Relaxed structures: Mg(OH)2 on PtSe2

In the stack, the two sheets are strained by up to about 3% to share a cell.

The stack (H8Mg4O8Pt3Se6), relaxed in r2SCAN+rVV10:
29
Lattice="6.3142 0 0 -3.1571 5.4682 0 0 0 23.0242" pbc="T T F"
Se -1.051 1.821 6.979
Se 2.105 3.644 6.979
Se -1.051 5.466 6.979
Pt 3.157 1.82 8.328
Pt 0.002 3.644 8.328
Pt -3.156 5.466 8.328
Se 1.052 1.821 9.679
Se -2.102 3.642 9.672
Se 1.053 5.467 9.682
H 1.889 1.081 12.045
H 5.046 1.078 12.042
H 0.311 3.814 12.038
H 3.47 3.813 12.05
O 1.893 1.078 13.006
O 5.048 1.087 13.002
O 0.308 3.815 12.999
O 3.46 3.818 13.011
Mg 0.307 0.176 14.023
Mg 3.465 0.176 14.023
Mg -1.271 2.911 14.023
Mg 1.886 2.91 14.023
O 0.309 1.994 15.057
O 3.466 1.993 15.058
O -1.269 4.728 15.058
O 1.886 4.728 15.057
H 0.311 1.991 16.018
H 3.468 1.991 16.019
H -1.267 4.725 16.019
H 1.889 4.725 16.018
